Relaxed structures from a DFT study of these cases:
- tetrakis(tert-butoxo)hafnium adsorbed on bare Pt(111)
- the reaction Hf(OtBu)4 → C16H35HfO4* + H* (by C-H scission; Hf(OtBu)4 = tetrakis(tert-butoxo)hafnium) on bare Pt(111)
- the reaction Hf(OtBu)4 → Hf(OtBu)3* + OtBu* (Hf(OtBu)4 = tetrakis(tert-butoxo)hafnium) on bare Pt(111)

They can include metastable forms and reference structures, such as a clean host or a free molecule. Learned potentials proposed many of the starting structures, and made any amorphous part.

A slab (Pt100), relaxed in r2SCAN+rVV10 with the first 50 atoms held:
100
Lattice="13.878 0 0 -6.939 12.0187 0 0 0 30" pbc="T T F"
Pt 0 1.602 6
Pt 2.776 1.602 6
Pt 5.551 1.602 6
Pt 8.327 1.602 6
Pt 11.102 1.602 6
Pt -1.388 4.006 6
Pt 1.388 4.006 6
Pt 4.163 4.006 6
Pt 6.939 4.006 6
Pt 9.715 4.006 6
Pt -2.776 6.41 6
Pt 0 6.41 6
Pt 2.776 6.41 6
Pt 5.551 6.41 6
Pt 8.327 6.41 6
Pt -4.163 8.814 6
Pt -1.388 8.814 6
Pt 1.388 8.814 6
Pt 4.163 8.814 6
Pt 6.939 8.814 6
Pt -5.551 11.217 6
Pt -2.776 11.217 6
Pt 0 11.217 6
Pt 2.776 11.217 6
Pt 5.551 11.217 6
Pt 1.388 0.801 8.266
Pt 4.163 0.801 8.266
Pt 6.939 0.801 8.266
Pt 9.715 0.801 8.266
Pt 12.49 0.801 8.266
Pt 0 3.205 8.266
Pt 2.776 3.205 8.266
Pt 5.551 3.205 8.266
Pt 8.327 3.205 8.266
Pt 11.102 3.205 8.266
Pt -1.388 5.609 8.266
Pt 1.388 5.609 8.266
Pt 4.163 5.609 8.266
Pt 6.939 5.609 8.266
Pt 9.715 5.609 8.266
Pt -2.776 8.012 8.266
Pt 0 8.012 8.266
Pt 2.776 8.012 8.266
Pt 5.551 8.012 8.266
Pt 8.327 8.012 8.266
Pt -4.163 10.416 8.266
Pt -1.388 10.416 8.266
Pt 1.388 10.416 8.266
Pt 4.163 10.416 8.266
Pt 6.939 10.416 8.266
Pt 0.001 -0.001 10.511
Pt 2.777 -0.001 10.511
Pt 5.553 -0.001 10.511
Pt 8.328 -0.001 10.511
Pt 11.103 -0.001 10.511
Pt -1.386 2.403 10.511
Pt 1.39 2.403 10.511
Pt 4.165 2.403 10.511
Pt 6.94 2.403 10.511
Pt 9.716 2.403 10.511
Pt -2.774 4.806 10.511
Pt 0.002 4.806 10.511
Pt 2.777 4.807 10.511
Pt 5.552 4.807 10.511
Pt 8.328 4.806 10.511
Pt -4.162 7.21 10.511
Pt -1.387 7.21 10.511
Pt 1.389 7.211 10.511
Pt 4.165 7.21 10.511
Pt 6.941 7.21 10.511
Pt -5.55 9.614 10.511
Pt -2.774 9.614 10.511
Pt 0.002 9.614 10.511
Pt 2.777 9.614 10.511
Pt 5.553 9.614 10.511
Pt 0.004 1.6 12.792
Pt 2.78 1.6 12.792
Pt 5.555 1.6 12.792
Pt 8.331 1.599 12.791
Pt 11.107 1.6 12.791
Pt -1.383 4.003 12.792
Pt 1.392 4.003 12.792
Pt 4.168 4.003 12.792
Pt 6.943 4.003 12.792
Pt 9.719 4.003 12.792
Pt -2.771 6.407 12.791
Pt 0.004 6.407 12.791
Pt 2.78 6.407 12.792
Pt 5.555 6.407 12.792
Pt 8.331 6.407 12.792
Pt -4.159 8.811 12.791
Pt -1.384 8.811 12.792
Pt 1.392 8.811 12.792
Pt 4.168 8.811 12.792
Pt 6.943 8.811 12.792
Pt -5.547 11.215 12.792
Pt -2.771 11.215 12.792
Pt 0.004 11.215 12.792
Pt 2.78 11.214 12.792
Pt 5.555 11.215 12.791

A slab (C16H36HfO4Pt100), relaxed in r2SCAN+rVV10 with the first 50 atoms held:
157
Lattice="13.878 0 0 -6.939 12.0187 0 0 0 30" pbc="T T F"
Pt 0 1.602 6
Pt 2.776 1.602 6
Pt 5.551 1.602 6
Pt 8.327 1.602 6
Pt 11.102 1.602 6
Pt -1.388 4.006 6
Pt 1.388 4.006 6
Pt 4.163 4.006 6
Pt 6.939 4.006 6
Pt 9.715 4.006 6
Pt -2.776 6.41 6
Pt 0 6.41 6
Pt 2.776 6.41 6
Pt 5.551 6.41 6
Pt 8.327 6.41 6
Pt -4.163 8.814 6
Pt -1.388 8.814 6
Pt 1.388 8.814 6
Pt 4.163 8.814 6
Pt 6.939 8.814 6
Pt -5.551 11.217 6
Pt -2.776 11.217 6
Pt 0 11.217 6
Pt 2.776 11.217 6
Pt 5.551 11.217 6
Pt 1.388 0.801 8.266
Pt 4.163 0.801 8.266
Pt 6.939 0.801 8.266
Pt 9.715 0.801 8.266
Pt 12.49 0.801 8.266
Pt 0 3.205 8.266
Pt 2.776 3.205 8.266
Pt 5.551 3.205 8.266
Pt 8.327 3.205 8.266
Pt 11.102 3.205 8.266
Pt -1.388 5.609 8.266
Pt 1.388 5.609 8.266
Pt 4.163 5.609 8.266
Pt 6.939 5.609 8.266
Pt 9.715 5.609 8.266
Pt -2.776 8.012 8.266
Pt 0 8.012 8.266
Pt 2.776 8.012 8.266
Pt 5.551 8.012 8.266
Pt 8.327 8.012 8.266
Pt -4.163 10.416 8.266
Pt -1.388 10.416 8.266
Pt 1.388 10.416 8.266
Pt 4.163 10.416 8.266
Pt 6.939 10.416 8.266
Pt 0.002 -0.001 10.509
Pt 2.779 -0.001 10.51
Pt -1.385 2.402 10.514
Pt 1.391 2.401 10.514
Pt 4.167 2.401 10.514
Pt 6.943 2.402 10.511
Pt 9.716 2.402 10.511
Pt -2.773 4.805 10.509
Pt 0.001 4.806 10.514
Pt 2.779 4.807 10.514
Pt 5.555 4.805 10.508
Pt 8.329 4.81 10.51
Pt -4.164 7.212 10.509
Pt -1.385 7.211 10.509
Pt 1.39 7.21 10.514
Pt 4.165 7.21 10.51
Pt 6.943 7.211 10.509
Pt -5.548 9.611 10.509
Pt -2.776 9.612 10.51
Pt 0.001 9.615 10.511
Pt 2.778 9.615 10.511
Pt 5.557 9.612 10.51
Pt -1.385 12.016 10.511
Pt 1.391 12.017 10.512
Pt 4.166 12.016 10.511
Pt 0.004 1.596 12.795
Pt 2.786 1.597 12.795
Pt 5.566 1.594 12.796
Pt 8.334 1.597 12.797
Pt 11.102 1.594 12.796
Pt -1.385 4.002 12.794
Pt 1.395 4.003 12.799
Pt 4.175 4.002 12.794
Pt 6.951 3.999 12.791
Pt 9.715 3.999 12.79
Pt -2.779 6.413 12.78
Pt 0.005 6.41 12.794
Pt 2.783 6.409 12.795
Pt 5.568 6.41 12.781
Pt 8.334 6.407 12.798
Pt -4.157 8.811 12.799
Pt -1.382 8.817 12.791
Pt 1.393 8.82 12.795
Pt 4.17 8.817 12.79
Pt 6.946 8.81 12.798
Pt -5.545 11.203 12.781
Pt -2.763 11.211 12.791
Pt 0.008 11.215 12.798
Pt 2.781 11.215 12.797
Pt 5.553 11.211 12.791
H 2.669 1.548 15.222
H 0.153 1.568 15.226
H -1.393 4.148 15.213
H 2.809 6.31 15.2
H -0.164 6.35 15.225
H 4.224 4.229 15.264
H 4.215 7.361 15.522
H -4.235 11.812 15.531
H 7.027 11.833 15.539
H 10.933 4.958 15.551
H 5.687 5.203 15.55
H -1.675 7.235 15.553
C 0.148 0.797 16.016
C 2.664 0.776 16.01
C -2.057 4.517 16.014
C 4.854 4.691 16.042
C -0.834 6.715 16.022
C 3.429 6.764 15.994
H 3.565 0.914 16.612
H 13.13 0.951 16.622
H 11.516 3.656 16.613
H -0.271 7.427 16.629
H 2.784 7.425 16.577
H 5.253 3.89 16.668
C 1.409 0.929 16.864
C -1.309 5.536 16.866
C 4.017 5.661 16.869
O 1.421 2.21 17.443
O -0.179 4.906 17.418
O 2.956 4.944 17.45
H -3.09 6.525 17.615
H 5.703 6.833 17.574
H -5.55 10.896 17.572
C -2.2 6.027 18.006
C 4.861 6.273 17.987
C -5.537 11.907 17.983
Hf 1.392 4.022 18.071
H 0.52 0.024 18.612
H 2.292 0.003 18.605
H -2.513 5.184 18.625
H 5.248 5.484 18.635
H -1.65 6.732 18.632
H 4.251 6.949 18.588
O 1.37 4.031 19.986
H 2.205 1.965 21.389
C 1.462 3.992 21.393
H 3.621 4.049 21.359
H 2.853 5.642 21.445
H 0.443 2.093 21.508
H -0.651 4.362 21.637
H 0.345 5.826 21.621
C 1.387 2.534 21.834
C 2.796 4.612 21.8
C 0.296 4.792 21.967
H 1.454 2.448 22.921
H 2.914 4.61 22.885
H 0.319 4.788 23.059

A slab (C16H36HfO4Pt100), relaxed in r2SCAN+rVV10 with the first 50 atoms held:
157
Lattice="13.878 0 0 -6.939 12.0187 0 0 0 30" pbc="T T F"
Pt 0 1.602 6
Pt 2.776 1.602 6
Pt 5.551 1.602 6
Pt 8.327 1.602 6
Pt 11.102 1.602 6
Pt -1.388 4.006 6
Pt 1.388 4.006 6
Pt 4.163 4.006 6
Pt 6.939 4.006 6
Pt 9.715 4.006 6
Pt -2.776 6.41 6
Pt 0 6.41 6
Pt 2.776 6.41 6
Pt 5.551 6.41 6
Pt 8.327 6.41 6
Pt -4.163 8.814 6
Pt -1.388 8.814 6
Pt 1.388 8.814 6
Pt 4.163 8.814 6
Pt 6.939 8.814 6
Pt -5.551 11.217 6
Pt -2.776 11.217 6
Pt 0 11.217 6
Pt 2.776 11.217 6
Pt 5.551 11.217 6
Pt 1.388 0.801 8.266
Pt 4.163 0.801 8.266
Pt 6.939 0.801 8.266
Pt 9.715 0.801 8.266
Pt 12.49 0.801 8.266
Pt 0 3.205 8.266
Pt 2.776 3.205 8.266
Pt 5.551 3.205 8.266
Pt 8.327 3.205 8.266
Pt 11.102 3.205 8.266
Pt -1.388 5.609 8.266
Pt 1.388 5.609 8.266
Pt 4.163 5.609 8.266
Pt 6.939 5.609 8.266
Pt 9.715 5.609 8.266
Pt -2.776 8.012 8.266
Pt 0 8.012 8.266
Pt 2.776 8.012 8.266
Pt 5.551 8.012 8.266
Pt 8.327 8.012 8.266
Pt -4.163 10.416 8.266
Pt -1.388 10.416 8.266
Pt 1.388 10.416 8.266
Pt 4.163 10.416 8.266
Pt 6.939 10.416 8.266
Pt 0 0 10.501
Pt 2.777 0.008 10.51
Pt 5.553 0 10.501
Pt 1.388 2.404 10.51
Pt 4.166 2.404 10.51
Pt 6.948 2.391 10.504
Pt 12.484 2.39 10.504
Pt -0.003 4.799 10.5
Pt 2.777 4.808 10.502
Pt 5.557 4.798 10.499
Pt -4.162 7.214 10.501
Pt -1.385 7.205 10.499
Pt 1.394 7.218 10.499
Pt 4.16 7.218 10.5
Pt 6.939 7.205 10.5
Pt -5.55 9.621 10.505
Pt -2.774 9.621 10.506
Pt 0.002 9.621 10.5
Pt 5.552 9.62 10.5
Pt 2.777 9.652 10.547
Pt 8.346 0.002 10.551
Pt 11.087 0.001 10.551
Pt 9.717 2.409 10.564
Pt 8.349 4.786 10.551
Pt 11.084 4.786 10.551
Pt 0.012 1.602 12.793
Pt 2.78 1.602 12.803
Pt 5.547 1.603 12.793
Pt 8.3 1.611 12.847
Pt 11.139 1.607 12.848
Pt -1.346 3.993 12.781
Pt 1.405 4 12.796
Pt 4.155 3.999 12.796
Pt 6.907 3.995 12.781
Pt -2.752 6.434 12.76
Pt 0.01 6.394 12.782
Pt 2.779 6.392 12.787
Pt 5.549 6.392 12.782
Pt 8.311 6.434 12.761
Pt -4.16 8.834 12.788
Pt -1.391 8.825 12.781
Pt 1.372 8.788 12.759
Pt 4.187 8.787 12.76
Pt 6.95 8.826 12.782
Pt -5.536 11.225 12.796
Pt -2.782 11.225 12.796
Pt -0.023 11.225 12.781
Pt 5.582 11.223 12.781
Pt 9.72 4.009 12.958
Pt 2.779 11.226 12.952
H -2.975 6.318 14.89
H 8.538 6.32 14.891
H 1.594 8.908 14.884
H 3.957 8.91 14.881
O 9.715 3.753 15.07
O 2.778 11.476 15.066
H 6.158 0.282 15.346
H 13.275 0.28 15.342
Hf 9.716 1.605 15.324
H -0.596 2.915 15.34
H 6.16 2.92 15.341
H -2.015 5.091 15.746
H 0.632 10.132 15.742
H 4.921 10.126 15.748
H 7.575 5.105 15.76
C -2.906 5.711 15.816
C 8.472 5.719 15.82
C 1.525 9.514 15.81
C 4.025 9.511 15.81
C 9.719 4.87 16.001
C 2.776 10.357 15.995
C 13.345 0.35 16.434
C 6.086 0.354 16.437
O 8.137 1.603 16.418
O 11.298 1.604 16.415
C -0.527 2.847 16.432
C 6.087 2.852 16.432
H -2.795 6.423 16.637
H 8.371 6.436 16.638
H 1.416 8.801 16.63
H 4.129 8.793 16.627
H 0.525 0.38 16.704
H 5.028 0.387 16.707
H 0.53 2.814 16.704
H 5.028 2.82 16.701
C 6.808 1.604 16.929
C 12.627 1.601 16.927
H -0.964 3.747 16.868
H 6.523 3.75 16.87
H -0.416 11.476 16.877
H 5.967 11.472 16.873
C 9.719 4.277 17.412
C 2.777 10.947 17.407
H 8.836 3.66 17.567
H 10.603 3.66 17.567
H 1.895 11.565 17.564
H 3.662 11.562 17.564
H 9.719 5.086 18.144
H 2.777 10.136 18.137
C 6.874 1.606 18.456
C 12.56 1.602 18.454
H 7.398 0.722 18.822
H 12.033 0.719 18.819
H 7.396 2.493 18.819
H 12.04 2.49 18.817
H -0.311 1.599 18.875
H 5.866 1.606 18.876

A slab (C16H36HfO4Pt100), relaxed in r2SCAN+rVV10 with the first 50 atoms held:
157
Lattice="13.878 0 0 -6.939 12.0187 0 0 0 30" pbc="T T F"
Pt 0 1.602 6
Pt 2.776 1.602 6
Pt 5.551 1.602 6
Pt 8.327 1.602 6
Pt 11.102 1.602 6
Pt -1.388 4.006 6
Pt 1.388 4.006 6
Pt 4.163 4.006 6
Pt 6.939 4.006 6
Pt 9.715 4.006 6
Pt -2.776 6.41 6
Pt 0 6.41 6
Pt 2.776 6.41 6
Pt 5.551 6.41 6
Pt 8.327 6.41 6
Pt -4.163 8.814 6
Pt -1.388 8.814 6
Pt 1.388 8.814 6
Pt 4.163 8.814 6
Pt 6.939 8.814 6
Pt -5.551 11.217 6
Pt -2.776 11.217 6
Pt 0 11.217 6
Pt 2.776 11.217 6
Pt 5.551 11.217 6
Pt 1.388 0.801 8.266
Pt 4.163 0.801 8.266
Pt 6.939 0.801 8.266
Pt 9.715 0.801 8.266
Pt 12.49 0.801 8.266
Pt 0 3.205 8.266
Pt 2.776 3.205 8.266
Pt 5.551 3.205 8.266
Pt 8.327 3.205 8.266
Pt 11.102 3.205 8.266
Pt -1.388 5.609 8.266
Pt 1.388 5.609 8.266
Pt 4.163 5.609 8.266
Pt 6.939 5.609 8.266
Pt 9.715 5.609 8.266
Pt -2.776 8.012 8.266
Pt 0 8.012 8.266
Pt 2.776 8.012 8.266
Pt 5.551 8.012 8.266
Pt 8.327 8.012 8.266
Pt -4.163 10.416 8.266
Pt -1.388 10.416 8.266
Pt 1.388 10.416 8.266
Pt 4.163 10.416 8.266
Pt 6.939 10.416 8.266
Pt 5.553 0 10.509
Pt -1.387 2.401 10.51
Pt 1.387 2.4 10.508
Pt 4.167 2.404 10.511
Pt 6.944 2.401 10.508
Pt 9.718 2.403 10.513
Pt -2.773 4.807 10.513
Pt 0.004 4.806 10.509
Pt 2.778 4.805 10.511
Pt 5.551 4.808 10.511
Pt 8.329 4.806 10.511
Pt -4.163 7.208 10.512
Pt -1.384 7.209 10.512
Pt 1.39 7.211 10.511
Pt 4.165 7.215 10.509
Pt 6.94 7.21 10.51
Pt -5.548 9.613 10.513
Pt -2.774 9.614 10.511
Pt 0 9.614 10.513
Pt 2.777 9.615 10.514
Pt 5.552 9.616 10.511
Pt -6.937 12.016 10.514
Pt -4.161 12.017 10.512
Pt 1.392 12.017 10.51
Pt 4.165 12.017 10.51
Pt 0.006 1.602 12.797
Pt 2.78 1.608 12.79
Pt 5.556 1.606 12.792
Pt 8.329 1.6 12.796
Pt 11.112 1.595 12.797
Pt -1.38 3.996 12.791
Pt 1.398 3.999 12.793
Pt 4.168 4.003 12.8
Pt 6.936 3.999 12.788
Pt 9.723 3.998 12.792
Pt -2.769 6.409 12.8
Pt 0.003 6.401 12.792
Pt 2.789 6.403 12.788
Pt 5.55 6.406 12.794
Pt 8.328 6.413 12.793
Pt -4.157 8.808 12.799
Pt -1.386 8.81 12.798
Pt 1.395 8.817 12.792
Pt 4.17 8.81 12.798
Pt 6.936 8.813 12.792
Pt -5.552 11.214 12.794
Pt -2.763 11.215 12.793
Pt 0.011 11.221 12.791
Pt 2.783 11.221 12.797
Pt 5.55 11.213 12.798
H 0.05 6.38 14.999
H 8.35 6.413 15.019
H -2.727 11.171 15.018
H 10.019 4.493 15.085
H 0.812 8.804 15.059
H -5.242 10.735 15.057
H 7.138 5.397 15.842
H 3.94 0.684 15.889
H 8.851 3.458 15.945
H 1.515 5.892 15.888
H 1.399 0.206 15.99
C 7.966 6.09 16.007
C 0.486 6.236 16.009
H 2.269 8.363 15.986
C -2.821 11.633 16.022
C 9.633 4.207 16.079
C 1.216 8.641 16.074
C -5.293 11.164 16.073
H -0.105 5.459 16.5
H 7.596 6.986 16.511
H -1.864 11.483 16.528
H 10.463 3.765 16.634
H 1.137 9.59 16.609
H -6.096 10.646 16.602
C 9.106 5.449 16.788
C 0.403 7.554 16.767
O -0.948 7.96 16.802
O -3.692 9.563 16.812
C -3.956 10.949 16.773
O 10.157 6.384 16.889
Hf -2.776 7.977 17.422
H 2.719 0.532 18.219
H 7.818 4.363 18.161
C 8.635 5.086 18.198
H 1.942 7.051 18.218
C 0.897 7.366 18.202
C -4.026 11.477 18.207
H 8.287 5.982 18.717
H 0.295 6.606 18.706
H -3.08 11.286 18.719
H 9.461 4.653 18.764
H 0.804 8.303 18.753
H -4.824 10.969 18.751
O -2.736 8.024 19.33
C -2.748 7.984 20.743
H -2.159 5.907 20.772
H 9.967 6.165 20.811
H -4.84 8.512 20.82
H -0.594 7.881 20.891
H -1.245 9.528 20.881
H -3.739 9.895 20.915
C -2.953 6.536 21.179
C -1.409 8.513 21.248
C -3.893 8.863 21.234
H -2.942 6.452 22.267
H -1.384 8.529 22.339
H -3.961 8.843 22.324

A slab (C16H36HfO4Pt100), relaxed in r2SCAN+rVV10 with the first 50 atoms held:
157
Lattice="13.878 0 0 -6.939 12.0187 0 0 0 30" pbc="T T F"
Pt 0 1.602 6
Pt 2.776 1.602 6
Pt 5.551 1.602 6
Pt 8.327 1.602 6
Pt 11.102 1.602 6
Pt -1.388 4.006 6
Pt 1.388 4.006 6
Pt 4.163 4.006 6
Pt 6.939 4.006 6
Pt 9.715 4.006 6
Pt -2.776 6.41 6
Pt 0 6.41 6
Pt 2.776 6.41 6
Pt 5.551 6.41 6
Pt 8.327 6.41 6
Pt -4.163 8.814 6
Pt -1.388 8.814 6
Pt 1.388 8.814 6
Pt 4.163 8.814 6
Pt 6.939 8.814 6
Pt -5.551 11.217 6
Pt -2.776 11.217 6
Pt 0 11.217 6
Pt 2.776 11.217 6
Pt 5.551 11.217 6
Pt 1.388 0.801 8.266
Pt 4.163 0.801 8.266
Pt 6.939 0.801 8.266
Pt 9.715 0.801 8.266
Pt 12.49 0.801 8.266
Pt 0 3.205 8.266
Pt 2.776 3.205 8.266
Pt 5.551 3.205 8.266
Pt 8.327 3.205 8.266
Pt 11.102 3.205 8.266
Pt -1.388 5.609 8.266
Pt 1.388 5.609 8.266
Pt 4.163 5.609 8.266
Pt 6.939 5.609 8.266
Pt 9.715 5.609 8.266
Pt -2.776 8.012 8.266
Pt 0 8.012 8.266
Pt 2.776 8.012 8.266
Pt 5.551 8.012 8.266
Pt 8.327 8.012 8.266
Pt -4.163 10.416 8.266
Pt -1.388 10.416 8.266
Pt 1.388 10.416 8.266
Pt 4.163 10.416 8.266
Pt 6.939 10.416 8.266
Pt 11.096 0.011 10.505
Pt 1.362 2.396 10.547
Pt 4.162 2.408 10.499
Pt 6.947 2.401 10.5
Pt -0.014 4.807 10.504
Pt 2.768 4.808 10.499
Pt 5.561 4.808 10.499
Pt 8.362 4.787 10.548
Pt 11.098 4.79 10.549
Pt -4.159 7.205 10.501
Pt -1.387 7.209 10.502
Pt 1.388 7.209 10.511
Pt 4.164 7.21 10.504
Pt 6.943 7.202 10.5
Pt -2.77 9.61 10.506
Pt 0.008 9.609 10.511
Pt 2.777 9.615 10.511
Pt 5.546 9.621 10.5
Pt 8.321 9.614 10.5
Pt -4.159 12.015 10.5
Pt -1.381 12.015 10.505
Pt 1.39 12.017 10.501
Pt -0.006 0.026 10.551
Pt -1.381 2.399 10.565
Pt 9.727 2.416 10.551
Pt 2.81 1.604 12.756
Pt 5.562 1.588 12.781
Pt 8.322 1.573 12.781
Pt 11.095 1.568 12.847
Pt -1.364 4.027 12.846
Pt 1.399 4.039 12.776
Pt 4.154 4.017 12.783
Pt 6.907 4 12.761
Pt -2.755 6.425 12.783
Pt 0.006 6.413 12.794
Pt 2.778 6.421 12.797
Pt 5.537 6.416 12.791
Pt 8.315 6.436 12.761
Pt -4.147 8.808 12.782
Pt -1.373 8.813 12.797
Pt 1.391 8.81 12.804
Pt 4.155 8.803 12.797
Pt 6.924 8.813 12.784
Pt -5.537 11.183 12.759
Pt -2.753 11.202 12.787
Pt 0.006 11.201 12.796
Pt 2.775 11.207 12.795
Pt 5.527 11.188 12.782
Pt 0.007 1.596 12.955
Pt 9.723 3.997 12.952
H 2.617 1.512 14.89
H 7.128 4.09 14.888
H 8.288 6.152 14.883
H -5.481 11.467 14.887
O -0.207 1.727 15.067
O 9.95 3.873 15.066
H 8.907 0.331 15.344
Hf 11.811 2.802 15.322
H 0.809 5.317 15.324
H 4.268 11.074 15.347
H -1.505 6.561 15.375
H 7.734 2.651 15.737
H 2.007 2.952 15.732
C 2.116 1.872 15.812
C 7.627 3.731 15.812
C 8.84 5.917 15.816
H 9.812 6.402 15.763
H 6.873 11.217 15.769
C -6.033 11.704 15.819
C 0.772 1.188 15.998
C 8.972 4.414 15.997
C 8.934 0.246 16.437
O 11.022 1.431 16.413
O -1.279 4.176 16.408
C 0.798 5.379 16.418
C 4.177 11.051 16.439
C -1.394 6.573 16.465
H 2.791 1.631 16.637
H 6.952 3.977 16.635
H 8.256 6.352 16.631
H -5.448 11.271 16.634
H 1.285 6.311 16.71
H -0.853 7.481 16.742
H 3.637 10.143 16.716
H 1.508 11.328 16.717
H 1.378 4.548 16.823
C 10.376 0.271 16.93
H 8.363 1.07 16.867
C -0.637 5.335 16.931
H -2.385 6.615 16.919
H 5.176 11 16.875
C 0.254 1.48 17.408
C 9.489 4.124 17.408
H 13.165 1.006 17.565
H 0.143 2.552 17.56
H 9.591 3.051 17.564
H 10.46 4.59 17.562
H 0.962 1.089 18.141
H 8.785 4.523 18.139
C 10.41 0.336 18.456
C -0.649 5.252 18.456
H 11.438 0.366 18.819
H 9.889 1.225 18.817
H -0.098 4.376 18.801
H -1.672 5.186 18.831
H -0.183 6.141 18.886
H 2.982 11.475 18.881

A slab (C16H36HfO4Pt100), relaxed in r2SCAN+rVV10 with the first 50 atoms held:
157
Lattice="13.878 0 0 -6.939 12.0187 0 0 0 30" pbc="T T F"
Pt 0 1.602 6
Pt 2.776 1.602 6
Pt 5.551 1.602 6
Pt 8.327 1.602 6
Pt 11.102 1.602 6
Pt -1.388 4.006 6
Pt 1.388 4.006 6
Pt 4.163 4.006 6
Pt 6.939 4.006 6
Pt 9.715 4.006 6
Pt -2.776 6.41 6
Pt 0 6.41 6
Pt 2.776 6.41 6
Pt 5.551 6.41 6
Pt 8.327 6.41 6
Pt -4.163 8.814 6
Pt -1.388 8.814 6
Pt 1.388 8.814 6
Pt 4.163 8.814 6
Pt 6.939 8.814 6
Pt -5.551 11.217 6
Pt -2.776 11.217 6
Pt 0 11.217 6
Pt 2.776 11.217 6
Pt 5.551 11.217 6
Pt 1.388 0.801 8.266
Pt 4.163 0.801 8.266
Pt 6.939 0.801 8.266
Pt 9.715 0.801 8.266
Pt 12.49 0.801 8.266
Pt 0 3.205 8.266
Pt 2.776 3.205 8.266
Pt 5.551 3.205 8.266
Pt 8.327 3.205 8.266
Pt 11.102 3.205 8.266
Pt -1.388 5.609 8.266
Pt 1.388 5.609 8.266
Pt 4.163 5.609 8.266
Pt 6.939 5.609 8.266
Pt 9.715 5.609 8.266
Pt -2.776 8.012 8.266
Pt 0 8.012 8.266
Pt 2.776 8.012 8.266
Pt 5.551 8.012 8.266
Pt 8.327 8.012 8.266
Pt -4.163 10.416 8.266
Pt -1.388 10.416 8.266
Pt 1.388 10.416 8.266
Pt 4.163 10.416 8.266
Pt 6.939 10.416 8.266
Pt 2.776 0 10.514
Pt 1.39 2.403 10.512
Pt 4.166 2.401 10.51
Pt 6.941 2.402 10.509
Pt 9.714 2.402 10.512
Pt 12.49 2.399 10.509
Pt 0 4.803 10.509
Pt 2.777 4.806 10.513
Pt 5.554 4.806 10.511
Pt 8.328 4.807 10.514
Pt 11.1 4.806 10.508
Pt -4.165 7.213 10.511
Pt -1.387 7.21 10.508
Pt 1.39 7.211 10.509
Pt 4.164 7.208 10.513
Pt 6.939 7.209 10.514
Pt -5.55 9.612 10.508
Pt -2.779 9.613 10.51
Pt -0.001 9.615 10.508
Pt 2.778 9.615 10.509
Pt 5.553 9.612 10.513
Pt -6.937 12.016 10.513
Pt -1.388 12.016 10.513
Pt 1.388 12.017 10.511
Pt 4.164 12.016 10.514
Pt -0.005 1.599 12.792
Pt 2.784 1.597 12.793
Pt 5.564 1.596 12.793
Pt 8.33 1.597 12.798
Pt 11.098 1.598 12.797
Pt -1.389 4.005 12.788
Pt 1.389 4.013 12.8
Pt 4.165 4.003 12.791
Pt 6.947 3.994 12.794
Pt 9.716 4 12.797
Pt -2.779 6.407 12.787
Pt 0.001 6.407 12.789
Pt 2.768 6.402 12.801
Pt 5.557 6.401 12.794
Pt 8.334 6.403 12.797
Pt -4.163 8.81 12.802
Pt -1.39 8.813 12.787
Pt 1.386 8.811 12.788
Pt 4.161 8.815 12.793
Pt 6.946 8.812 12.794
Pt -5.55 11.206 12.793
Pt -2.769 11.209 12.795
Pt 0.004 11.214 12.796
Pt 2.774 11.219 12.796
Pt 5.55 11.214 12.797
H 2.788 1.859 14.958
H 0.262 2.12 15.032
H 5.311 6.299 14.97
H 3.84 8.361 15.044
H -1.244 5.645 15.258
H 0.094 7.844 15.264
H -2.71 6.533 15.726
H -1.379 8.726 15.722
H 2.668 0.408 15.991
C 2.763 1.496 16.007
C 5.618 6.497 16.018
H 6.518 7.113 16
H 0.101 0.707 16.106
C 0.267 1.787 16.086
C -1.82 6.024 16.11
C -0.515 8.176 16.113
C 4.138 8.526 16.095
H 4.996 9.201 16.107
H 3.718 1.773 16.458
H 5.846 5.528 16.468
H -0.564 2.289 16.587
O 1.763 3.566 16.624
O 3.325 6.353 16.648
H 3.295 9.005 16.598
C 1.598 2.166 16.724
H -2.139 5.168 16.71
C 4.465 7.184 16.738
H 0.089 8.858 16.716
C -0.95 6.967 16.934
O 0.211 6.261 17.323
Hf 1.881 5.325 17.431
H -2.587 7.975 17.932
C 1.603 1.762 18.2
C -1.688 7.412 18.193
C 4.822 7.385 18.213
H 1.486 0.682 18.309
H 5.715 8.004 18.317
H 2.542 2.065 18.667
H 0.781 2.255 18.724
H 5.005 6.42 18.688
H 3.996 7.875 18.733
H -1.981 6.544 18.785
H -1.043 8.05 18.801
O 2.25 5.097 19.297
H -0.025 5.918 20.355
H 0.081 4.155 20.494
C 1.975 5.176 20.687
H 2.033 7.335 20.684
C 0.465 5.1 20.886
H 2.284 3.061 20.993
H 3.592 6.567 21.03
H 3.746 4.044 21.174
C 2.517 6.505 21.203
C 2.674 4.007 21.371
H 0.205 5.165 21.945
H 2.329 6.611 22.274
H 2.517 4.04 22.451
